Relaxed structures from a DFT study of the etch step *Ti + *OH + HF(g) + H2O(g) → *Ti-F + H2O(g) + H2O(g) (HF turning OH into H2O, with H2O as the proton's relay) on hydroxylated anatase TiO2(001), with 4.7 terminal OH per nm²

They can include metastable forms and reference structures, such as a clean host or a free molecule. Learned potentials proposed many of the starting structures, and made any amorphous part.

A slab (FH15O79Ti36), relaxed in r2SCAN+rVV10 with the first 63 atoms held:
131
Lattice="11.3252 0 0 0 11.3252 0 0 0 27.5" pbc="T T F"
H 8.209 0.358 6
H 1.219 0.565 6.51
H 5.074 3.08 6.616
O 7.602 0.597 6.709
H 11.316 2.146 6.725
O 0.296 0.587 6.818
O 3.492 0.589 6.821
H 3.692 1.567 6.768
H 7.426 2.144 6.76
O 11.254 3.138 6.788
O 4.137 3.077 6.883
O 7.269 3.125 6.881
O 0.017 5.879 7.621
O 3.733 5.895 7.627
O 7.56 5.909 7.598
O 11.28 9.149 7.622
O 3.805 9.166 7.598
O 7.571 9.197 7.658
Ti 11.31 4.165 8.206
Ti 3.755 10.856 8.22
Ti 7.536 10.867 8.233
Ti 3.772 4.221 8.28
Ti 7.527 4.213 8.252
Ti 11.322 10.812 8.269
Ti -0.001 7.499 8.414
Ti 3.772 7.538 8.405
Ti 7.549 7.511 8.417
O 5.666 11.151 8.643
O 1.909 3.917 8.657
O 9.411 4.004 8.693
O 9.453 11.131 8.65
O 5.644 4.198 8.778
O 5.663 7.532 8.775
O 9.434 7.519 8.785
O 1.884 7.566 8.78
O 1.871 10.9 8.752
O 3.765 3.738 10.233
O 7.541 3.722 10.218
O 11.323 3.737 10.187
O 7.551 11.246 10.197
O 11.315 11.25 10.237
O 3.781 11.277 10.204
O 3.774 7.502 10.328
O 7.546 7.479 10.333
O 11.324 7.494 10.337
Ti 1.874 3.714 10.639
Ti 9.431 3.734 10.633
Ti 5.655 11.305 10.639
Ti 9.438 11.298 10.65
Ti 5.659 3.75 10.664
Ti 1.887 7.501 10.727
Ti 5.658 7.518 10.728
Ti 9.437 7.509 10.728
Ti 1.89 11.271 10.658
O 1.876 1.839 11.058
O 5.665 1.846 11.059
O 9.434 1.844 11.06
O 1.883 5.615 11.093
O 5.657 5.631 11.125
O 9.435 5.617 11.103
O 1.894 9.389 11.119
O 5.66 9.404 11.093
O 9.427 9.398 11.096
O 5.651 11.3 12.629
O 9.429 11.286 12.621
O 1.881 3.72 12.669
O 5.655 3.727 12.693
O 9.434 3.721 12.683
O 1.887 7.503 12.686
O 5.657 7.526 12.687
O 9.434 7.509 12.688
O 1.887 11.289 12.652
Ti 1.881 9.408 13.039
Ti 5.657 9.422 13.027
Ti 9.433 9.407 13.027
Ti 9.43 1.845 13.086
Ti 1.876 1.854 13.093
Ti 5.652 1.855 13.109
Ti 1.885 5.599 13.112
Ti 5.659 5.609 13.119
Ti 9.444 5.589 13.117
O 3.77 9.409 13.429
O 7.545 9.415 13.424
O 11.32 9.392 13.427
O 3.761 1.817 13.548
O 7.542 1.821 13.529
O 11.322 1.808 13.509
O 3.776 5.61 13.542
O 7.546 5.618 13.542
O -0.001 5.604 13.555
O 9.44 1.558 15.016
O 1.885 9.421 14.99
O 9.429 9.444 14.979
O 5.658 9.453 14.976
O 1.855 1.701 15.078
O 5.661 1.659 15.07
O 1.902 5.896 15.052
O 5.661 5.911 15.071
O 9.426 5.858 15.066
Ti 3.772 9.432 15.343
Ti 7.544 9.426 15.34
Ti 11.318 9.397 15.347
Ti 3.76 1.439 15.523
Ti 7.556 1.411 15.502
Ti 11.324 1.4 15.491
Ti 0.004 6.068 15.541
Ti 3.765 6.108 15.51
Ti 7.559 6.098 15.502
O 3.798 7.789 16.125
O 7.535 7.78 16.115
O 11.31 7.781 16.14
O 0.005 11.061 16.119
O 3.764 11.081 16.127
O 7.53 11.065 16.143
H 7.723 3.462 16.935
O 7.54 4.998 16.95
O 3.746 2.465 16.993
O 7.698 2.454 16.968
O 11.092 2.482 16.966
H 3.631 3.462 16.977
H 0.028 4.047 17.036
O 0.049 5.039 16.951
O 3.771 5.024 16.964
H 10.229 2.4 17.398
H 4.424 5.147 17.696
H 6.881 5.124 17.679
H 4.928 2.362 18.237
H 6.488 2.362 18.249
O 5.706 2.584 18.808
F 5.671 4.934 18.763
H 5.69 3.826 18.854

A slab (FH15O79Ti36), relaxed in r2SCAN+rVV10 with the first 63 atoms held:
131
Lattice="11.3252 0 0 0 11.3252 0 0 0 27.5" pbc="T T F"
H 8.209 0.358 6
H 1.219 0.565 6.51
H 5.074 3.08 6.616
O 7.602 0.597 6.709
H 11.316 2.146 6.725
O 0.296 0.587 6.818
O 3.492 0.589 6.821
H 3.692 1.567 6.768
H 7.426 2.144 6.76
O 11.254 3.138 6.788
O 4.137 3.077 6.883
O 7.269 3.125 6.881
O 0.017 5.879 7.621
O 3.733 5.895 7.627
O 7.56 5.909 7.598
O 11.28 9.149 7.622
O 3.805 9.166 7.598
O 7.571 9.197 7.658
Ti 11.31 4.165 8.206
Ti 3.755 10.856 8.22
Ti 7.536 10.867 8.233
Ti 3.772 4.221 8.28
Ti 7.527 4.213 8.252
Ti 11.322 10.812 8.269
Ti -0.001 7.499 8.414
Ti 3.772 7.538 8.405
Ti 7.549 7.511 8.417
O 5.666 11.151 8.643
O 1.909 3.917 8.657
O 9.411 4.004 8.693
O 9.453 11.131 8.65
O 5.644 4.198 8.778
O 5.663 7.532 8.775
O 9.434 7.519 8.785
O 1.884 7.566 8.78
O 1.871 10.9 8.752
O 3.765 3.738 10.233
O 7.541 3.722 10.218
O 11.323 3.737 10.187
O 7.551 11.246 10.197
O 11.315 11.25 10.237
O 3.781 11.277 10.204
O 3.774 7.502 10.328
O 7.546 7.479 10.333
O 11.324 7.494 10.337
Ti 1.874 3.714 10.639
Ti 9.431 3.734 10.633
Ti 5.655 11.305 10.639
Ti 9.438 11.298 10.65
Ti 5.659 3.75 10.664
Ti 1.887 7.501 10.727
Ti 5.658 7.518 10.728
Ti 9.437 7.509 10.728
Ti 1.89 11.271 10.658
O 1.876 1.839 11.058
O 5.665 1.846 11.059
O 9.434 1.844 11.06
O 1.883 5.615 11.093
O 5.657 5.631 11.125
O 9.435 5.617 11.103
O 1.894 9.389 11.119
O 5.66 9.404 11.093
O 9.427 9.398 11.096
O 5.65 11.297 12.628
O 9.43 11.284 12.616
O 1.885 3.725 12.671
O 5.657 3.727 12.692
O 9.425 3.721 12.683
O 1.875 7.513 12.667
O 5.66 7.519 12.696
O 9.431 7.505 12.693
O 1.891 11.293 12.657
Ti 1.88 9.416 13.039
Ti 5.655 9.417 13.03
Ti 9.431 9.405 13.03
Ti 5.656 1.846 13.109
Ti 9.428 1.839 13.082
Ti 1.886 1.864 13.1
Ti 1.877 5.616 13.095
Ti 5.66 5.597 13.121
Ti 9.435 5.583 13.122
O 3.767 9.406 13.431
O 7.543 9.42 13.425
O 11.317 9.402 13.432
O 0.003 1.817 13.511
O 7.546 1.828 13.523
O 3.775 5.619 13.533
O 11.316 5.593 13.546
O 3.766 1.827 13.554
O 7.54 5.623 13.568
O 9.443 1.492 14.994
O 1.89 6.068 14.98
O 1.881 9.394 14.992
O 5.656 9.442 14.976
O 9.426 9.431 14.981
O 5.672 1.615 15.057
O 1.862 1.719 15.092
O 5.634 5.804 15.115
O 9.44 5.806 15.094
Ti 3.768 9.422 15.349
Ti 7.541 9.405 15.344
Ti 11.316 9.399 15.354
Ti 0 1.4 15.478
Ti 3.775 1.436 15.535
Ti 7.562 1.382 15.499
Ti 0.014 6.082 15.518
Ti 3.764 6.104 15.485
Ti 7.556 6.053 15.537
O 7.524 7.744 16.106
O 3.808 7.778 16.127
O 11.281 7.776 16.15
O 0.02 11.06 16.12
O 3.754 11.071 16.129
O 7.532 11.034 16.153
O 7.742 2.438 16.934
O 11.017 2.53 16.906
H 7.713 3.45 16.932
O 0.31 5.018 16.906
O 3.375 4.972 16.883
O 3.838 2.466 16.99
H 3.691 3.46 16.982
H 0.098 4.042 16.979
O 7.554 4.97 16.98
H 2.442 5.014 17.164
H 10.115 2.491 17.263
H 6.984 5.09 17.8
H 6.525 2.286 18.398
H 4.994 2.403 18.356
O 5.764 2.563 18.94
F 6.084 4.952 19.026
H 5.909 3.949 19.05

A slab (FH15O79Ti36), relaxed in r2SCAN+rVV10 with the first 63 atoms held:
131
Lattice="11.3252 0 0 0 11.3252 0 0 0 27.5" pbc="T T F"
H 8.209 0.358 6
H 1.219 0.565 6.51
H 5.074 3.08 6.616
O 7.602 0.597 6.709
H 11.316 2.146 6.725
O 0.296 0.587 6.818
O 3.492 0.589 6.821
H 3.692 1.567 6.768
H 7.426 2.144 6.76
O 11.254 3.138 6.788
O 4.137 3.077 6.883
O 7.269 3.125 6.881
O 0.017 5.879 7.621
O 3.733 5.895 7.627
O 7.56 5.909 7.598
O 11.28 9.149 7.622
O 3.805 9.166 7.598
O 7.571 9.197 7.658
Ti 11.31 4.165 8.206
Ti 3.755 10.856 8.22
Ti 7.536 10.867 8.233
Ti 3.772 4.221 8.28
Ti 7.527 4.213 8.252
Ti 11.322 10.812 8.269
Ti -0.001 7.499 8.414
Ti 3.772 7.538 8.405
Ti 7.549 7.511 8.417
O 5.666 11.151 8.643
O 1.909 3.917 8.657
O 9.411 4.004 8.693
O 9.453 11.131 8.65
O 5.644 4.198 8.778
O 5.663 7.532 8.775
O 9.434 7.519 8.785
O 1.884 7.566 8.78
O 1.871 10.9 8.752
O 3.765 3.738 10.233
O 7.541 3.722 10.218
O 11.323 3.737 10.187
O 7.551 11.246 10.197
O 11.315 11.25 10.237
O 3.781 11.277 10.204
O 3.774 7.502 10.328
O 7.546 7.479 10.333
O 11.324 7.494 10.337
Ti 1.874 3.714 10.639
Ti 9.431 3.734 10.633
Ti 5.655 11.305 10.639
Ti 9.438 11.298 10.65
Ti 5.659 3.75 10.664
Ti 1.887 7.501 10.727
Ti 5.658 7.518 10.728
Ti 9.437 7.509 10.728
Ti 1.89 11.271 10.658
O 1.876 1.839 11.058
O 5.665 1.846 11.059
O 9.434 1.844 11.06
O 1.883 5.615 11.093
O 5.657 5.631 11.125
O 9.435 5.617 11.103
O 1.894 9.389 11.119
O 5.66 9.404 11.093
O 9.427 9.398 11.096
O 5.659 11.297 12.625
O 9.424 11.285 12.62
O 1.886 3.724 12.672
O 5.656 3.729 12.691
O 9.427 3.725 12.682
O 1.88 7.51 12.675
O 5.657 7.519 12.696
O 9.434 7.506 12.691
O 1.884 11.293 12.654
Ti 1.88 9.413 13.038
Ti 5.655 9.416 13.029
Ti 9.43 9.407 13.028
Ti 5.658 1.843 13.106
Ti 9.421 1.845 13.082
Ti 1.882 1.857 13.102
Ti 1.88 5.608 13.097
Ti 5.66 5.595 13.12
Ti 9.442 5.589 13.125
O 3.768 9.431 13.425
O 7.544 9.41 13.424
O 11.316 9.406 13.429
O 7.546 1.836 13.515
O 11.319 1.818 13.513
O 3.778 5.638 13.527
O 11.323 5.606 13.544
O 3.767 1.831 13.551
O 7.539 5.634 13.574
O 9.43 1.524 15.009
O 5.682 1.586 15.049
O 1.901 5.973 15.01
O 1.881 9.392 14.988
O 5.657 9.436 14.974
O 9.426 9.415 14.981
O 1.855 1.689 15.079
O 5.627 5.771 15.124
O 9.449 5.808 15.085
Ti 3.768 9.438 15.344
Ti 7.54 9.388 15.342
Ti 11.315 9.394 15.348
Ti 3.779 1.436 15.53
Ti 7.558 1.368 15.501
Ti 11.324 1.397 15.478
Ti 7.557 6.042 15.539
Ti 0.012 6.068 15.53
Ti 3.77 6.105 15.486
O 7.522 7.743 16.114
O 3.809 7.772 16.104
O 11.302 7.767 16.141
O 7.532 11.029 16.143
O 0.005 11.055 16.113
O 3.747 11.059 16.14
O 3.821 2.5 16.92
O 11.049 2.522 16.917
O 0.259 5.033 16.948
O 7.724 2.45 16.951
H 3.702 3.484 16.982
H 0.097 4.049 17.007
H 7.713 4.026 16.972
O 7.579 5.018 17
O 3.455 5.055 17.009
H 10.159 2.478 17.3
H 2.522 5.097 17.288
H 7.18 2.306 17.785
H 6.303 5.037 18.3
H 4.773 4.846 18.396
O 5.599 4.695 18.886
H 5.941 3.322 19.025
F 6.32 2.388 19.053

A slab (FH11O77Ti36), relaxed in r2SCAN+rVV10 with the first 63 atoms held:
125
Lattice="11.3252 0 0 0 11.3252 0 0 0 27.5" pbc="T T F"
H 8.209 0.358 6
H 1.219 0.565 6.51
H 5.074 3.08 6.616
O 7.602 0.597 6.709
H 11.316 2.146 6.725
O 0.296 0.587 6.818
O 3.492 0.589 6.821
H 3.692 1.567 6.768
H 7.426 2.144 6.76
O 11.254 3.138 6.788
O 4.137 3.077 6.883
O 7.269 3.125 6.881
O 0.017 5.879 7.621
O 3.733 5.895 7.627
O 7.56 5.909 7.598
O 11.28 9.149 7.622
O 3.805 9.166 7.598
O 7.571 9.197 7.658
Ti 11.31 4.165 8.206
Ti 3.755 10.856 8.22
Ti 7.536 10.867 8.233
Ti 3.772 4.221 8.28
Ti 7.527 4.213 8.252
Ti 11.322 10.812 8.269
Ti -0.001 7.499 8.414
Ti 3.772 7.538 8.405
Ti 7.549 7.511 8.417
O 5.666 11.151 8.643
O 1.909 3.917 8.657
O 9.411 4.004 8.693
O 9.453 11.131 8.65
O 5.644 4.198 8.778
O 5.663 7.532 8.775
O 9.434 7.519 8.785
O 1.884 7.566 8.78
O 1.871 10.9 8.752
O 3.765 3.738 10.233
O 7.541 3.722 10.218
O 11.323 3.737 10.187
O 7.551 11.246 10.197
O 11.315 11.25 10.237
O 3.781 11.277 10.204
O 3.774 7.502 10.328
O 7.546 7.479 10.333
O 11.324 7.494 10.337
Ti 1.874 3.714 10.639
Ti 9.431 3.734 10.633
Ti 5.655 11.305 10.639
Ti 9.438 11.298 10.65
Ti 5.659 3.75 10.664
Ti 1.887 7.501 10.727
Ti 5.658 7.518 10.728
Ti 9.437 7.509 10.728
Ti 1.89 11.271 10.658
O 1.876 1.839 11.058
O 5.665 1.846 11.059
O 9.434 1.844 11.06
O 1.883 5.615 11.093
O 5.657 5.631 11.125
O 9.435 5.617 11.103
O 1.894 9.389 11.119
O 5.66 9.404 11.093
O 9.427 9.398 11.096
O 5.652 11.292 12.618
O 9.439 11.293 12.636
O 1.879 3.717 12.671
O 5.654 3.724 12.695
O 9.437 3.723 12.681
O 1.882 7.504 12.687
O 5.664 7.522 12.691
O 9.429 7.512 12.68
O 1.878 11.291 12.653
Ti 1.878 9.407 13.037
Ti 5.66 9.413 13.027
Ti 9.429 9.414 13.027
Ti 1.881 1.849 13.106
Ti 5.652 1.84 13.095
Ti 9.433 1.865 13.095
Ti 1.875 5.595 13.108
Ti 5.673 5.599 13.119
Ti 9.436 5.605 13.122
O 3.768 9.414 13.424
O 7.545 9.404 13.422
O 11.318 9.379 13.427
O 3.763 1.825 13.541
O 7.552 1.806 13.513
O 11.314 1.807 13.547
O 0.002 5.602 13.546
O 3.774 5.642 13.535
O 7.543 5.607 13.555
O 5.669 1.551 15.021
O 9.44 5.926 15.038
O 1.879 9.448 14.988
O 9.432 9.424 14.978
O 5.656 9.456 14.976
O 1.874 1.686 15.081
O 9.418 1.702 15.089
O 5.643 5.847 15.078
O 1.903 5.861 15.054
Ti 3.77 9.435 15.335
Ti 7.544 9.4 15.344
Ti 11.316 9.396 15.342
Ti 0.001 1.424 15.523
Ti 3.776 1.428 15.528
Ti 7.551 1.396 15.487
Ti 3.773 6.09 15.478
Ti 7.556 6.072 15.54
Ti 11.323 6.069 15.529
O 0.014 7.789 16.136
O 3.774 7.763 16.081
O 7.525 7.787 16.139
O 3.755 11.062 16.14
O 7.565 11.06 16.125
O 11.29 11.087 16.108
O -0.001 5.023 16.925
F 3.745 5.029 16.933
O 3.922 2.445 16.975
O 7.344 2.477 16.971
H 7.59 4.048 17.025
O 7.607 5.041 16.95
O 11.309 2.458 17.054
H 3.811 3.408 17.097
H 0.006 4.035 17.055
H 6.474 2.406 17.393
H 10.89 2.122 17.854

A slab (FH11O77Ti36), relaxed in r2SCAN+rVV10 with the first 63 atoms held:
125
Lattice="11.3252 0 0 0 11.3252 0 0 0 27.5" pbc="T T F"
H 8.209 0.358 6
H 1.219 0.565 6.51
H 5.074 3.08 6.616
O 7.602 0.597 6.709
H 11.316 2.146 6.725
O 0.296 0.587 6.818
O 3.492 0.589 6.821
H 3.692 1.567 6.768
H 7.426 2.144 6.76
O 11.254 3.138 6.788
O 4.137 3.077 6.883
O 7.269 3.125 6.881
O 0.017 5.879 7.621
O 3.733 5.895 7.627
O 7.56 5.909 7.598
O 11.28 9.149 7.622
O 3.805 9.166 7.598
O 7.571 9.197 7.658
Ti 11.31 4.165 8.206
Ti 3.755 10.856 8.22
Ti 7.536 10.867 8.233
Ti 3.772 4.221 8.28
Ti 7.527 4.213 8.252
Ti 11.322 10.812 8.269
Ti -0.001 7.499 8.414
Ti 3.772 7.538 8.405
Ti 7.549 7.511 8.417
O 5.666 11.151 8.643
O 1.909 3.917 8.657
O 9.411 4.004 8.693
O 9.453 11.131 8.65
O 5.644 4.198 8.778
O 5.663 7.532 8.775
O 9.434 7.519 8.785
O 1.884 7.566 8.78
O 1.871 10.9 8.752
O 3.765 3.738 10.233
O 7.541 3.722 10.218
O 11.323 3.737 10.187
O 7.551 11.246 10.197
O 11.315 11.25 10.237
O 3.781 11.277 10.204
O 3.774 7.502 10.328
O 7.546 7.479 10.333
O 11.324 7.494 10.337
Ti 1.874 3.714 10.639
Ti 9.431 3.734 10.633
Ti 5.655 11.305 10.639
Ti 9.438 11.298 10.65
Ti 5.659 3.75 10.664
Ti 1.887 7.501 10.727
Ti 5.658 7.518 10.728
Ti 9.437 7.509 10.728
Ti 1.89 11.271 10.658
O 1.876 1.839 11.058
O 5.665 1.846 11.059
O 9.434 1.844 11.06
O 1.883 5.615 11.093
O 5.657 5.631 11.125
O 9.435 5.617 11.103
O 1.894 9.389 11.119
O 5.66 9.404 11.093
O 9.427 9.398 11.096
O 5.654 11.301 12.628
O 9.431 11.285 12.611
O 1.894 3.727 12.671
O 5.641 3.732 12.691
O 9.434 3.726 12.685
O 1.878 7.502 12.689
O 5.668 7.524 12.693
O 9.433 7.512 12.687
O 1.885 11.292 12.654
Ti 1.879 9.411 13.038
Ti 5.661 9.42 13.027
Ti 9.434 9.408 13.027
Ti 5.653 1.847 13.113
Ti 9.428 1.839 13.083
Ti 1.883 1.855 13.104
Ti 1.874 5.599 13.114
Ti 5.665 5.599 13.111
Ti 9.441 5.59 13.118
O 3.772 9.434 13.421
O 7.548 9.45 13.424
O 11.319 9.416 13.427
O 11.322 1.832 13.51
O 7.541 1.854 13.526
O 7.54 5.643 13.539
O 3.779 5.67 13.548
O 3.76 1.833 13.557
O 0 5.621 13.555
O 9.44 1.43 14.978
O 1.886 9.359 14.984
O 5.659 9.396 14.976
O 9.432 9.398 14.981
O 5.665 1.596 15.05
O 1.851 1.668 15.081
O 1.901 5.802 15.078
O 5.663 5.757 15.105
O 9.421 5.837 15.066
Ti 3.772 9.408 15.331
Ti 7.548 9.414 15.341
Ti 11.32 9.374 15.348
Ti 3.769 1.421 15.539
Ti 7.553 1.386 15.498
Ti 11.317 1.366 15.474
Ti 3.77 6.052 15.502
Ti 7.54 6.064 15.513
Ti 11.321 6.041 15.551
O 3.793 7.721 16.081
O 7.545 7.734 16.099
O 11.314 7.745 16.142
O 0.027 11.022 16.125
O 3.75 11.033 16.117
O 7.53 11.019 16.156
O 7.752 2.468 16.879
O 10.98 2.478 16.902
O 3.793 2.424 16.98
H 7.625 3.453 16.992
H 11.282 4.042 17.044
F 3.765 5.019 16.975
O 7.608 5.025 17.043
O 11.299 5.036 16.994
H 10.055 2.434 17.199
H 3.797 3.384 17.153
H 8.246 5.286 17.719

A slab (FH11O77Ti36), relaxed in r2SCAN+rVV10 with the first 63 atoms held:
125
Lattice="11.3252 0 0 0 11.3252 0 0 0 27.5" pbc="T T F"
H 8.209 0.358 6
H 1.219 0.565 6.51
H 5.074 3.08 6.616
O 7.602 0.597 6.709
H 11.316 2.146 6.725
O 0.296 0.587 6.818
O 3.492 0.589 6.821
H 3.692 1.567 6.768
H 7.426 2.144 6.76
O 11.254 3.138 6.788
O 4.137 3.077 6.883
O 7.269 3.125 6.881
O 0.017 5.879 7.621
O 3.733 5.895 7.627
O 7.56 5.909 7.598
O 11.28 9.149 7.622
O 3.805 9.166 7.598
O 7.571 9.197 7.658
Ti 11.31 4.165 8.206
Ti 3.755 10.856 8.22
Ti 7.536 10.867 8.233
Ti 3.772 4.221 8.28
Ti 7.527 4.213 8.252
Ti 11.322 10.812 8.269
Ti -0.001 7.499 8.414
Ti 3.772 7.538 8.405
Ti 7.549 7.511 8.417
O 5.666 11.151 8.643
O 1.909 3.917 8.657
O 9.411 4.004 8.693
O 9.453 11.131 8.65
O 5.644 4.198 8.778
O 5.663 7.532 8.775
O 9.434 7.519 8.785
O 1.884 7.566 8.78
O 1.871 10.9 8.752
O 3.765 3.738 10.233
O 7.541 3.722 10.218
O 11.323 3.737 10.187
O 7.551 11.246 10.197
O 11.315 11.25 10.237
O 3.781 11.277 10.204
O 3.774 7.502 10.328
O 7.546 7.479 10.333
O 11.324 7.494 10.337
Ti 1.874 3.714 10.639
Ti 9.431 3.734 10.633
Ti 5.655 11.305 10.639
Ti 9.438 11.298 10.65
Ti 5.659 3.75 10.664
Ti 1.887 7.501 10.727
Ti 5.658 7.518 10.728
Ti 9.437 7.509 10.728
Ti 1.89 11.271 10.658
O 1.876 1.839 11.058
O 5.665 1.846 11.059
O 9.434 1.844 11.06
O 1.883 5.615 11.093
O 5.657 5.631 11.125
O 9.435 5.617 11.103
O 1.894 9.389 11.119
O 5.66 9.404 11.093
O 9.427 9.398 11.096
O 5.657 11.304 12.631
O 9.429 11.282 12.606
O 1.888 3.727 12.671
O 5.646 3.734 12.694
O 9.435 3.725 12.683
O 1.871 7.502 12.689
O 5.666 7.528 12.688
O 9.436 7.507 12.692
O 1.884 11.292 12.654
Ti 1.875 9.41 13.038
Ti 5.66 9.424 13.027
Ti 9.433 9.404 13.029
Ti 9.432 1.831 13.079
Ti 1.882 1.853 13.105
Ti 5.659 1.853 13.116
Ti 1.871 5.598 13.112
Ti 5.664 5.607 13.111
Ti 9.443 5.581 13.117
O 3.769 9.437 13.419
O 7.546 9.447 13.427
O 11.316 9.42 13.43
O 11.322 1.838 13.509
O 7.546 1.858 13.528
O 7.547 5.649 13.538
O 3.773 5.673 13.533
O 3.764 1.836 13.56
O 11.32 5.624 13.565
O 9.444 1.38 14.96
O 1.884 9.364 14.983
O 5.655 9.398 14.975
O 9.429 9.393 14.984
O 5.673 1.62 15.062
O 1.85 1.663 15.078
O 1.909 5.8 15.076
O 5.655 5.822 15.076
O 9.415 5.758 15.101
Ti 3.769 9.419 15.329
Ti 7.544 9.408 15.344
Ti 11.317 9.368 15.353
Ti 3.77 1.433 15.537
Ti 7.564 1.381 15.498
Ti 11.313 1.356 15.475
Ti 3.77 6.073 15.485
Ti 7.559 6.055 15.507
Ti 0.003 6.021 15.566
O 3.782 7.735 16.083
O 7.53 7.728 16.096
O 11.312 7.732 16.135
O 0.032 11.012 16.134
O 3.753 11.046 16.114
O 7.521 11.016 16.158
O 7.85 2.467 16.865
O 10.939 2.477 16.878
O 3.771 2.447 16.974
H 7.69 3.451 16.973
O 0.054 5.018 17.001
F 3.847 5.046 16.973
O 7.434 4.982 17.014
H 9.999 2.469 17.14
H 3.75 3.41 17.128
H 11.307 4.027 17.06
H 6.686 5.129 17.605
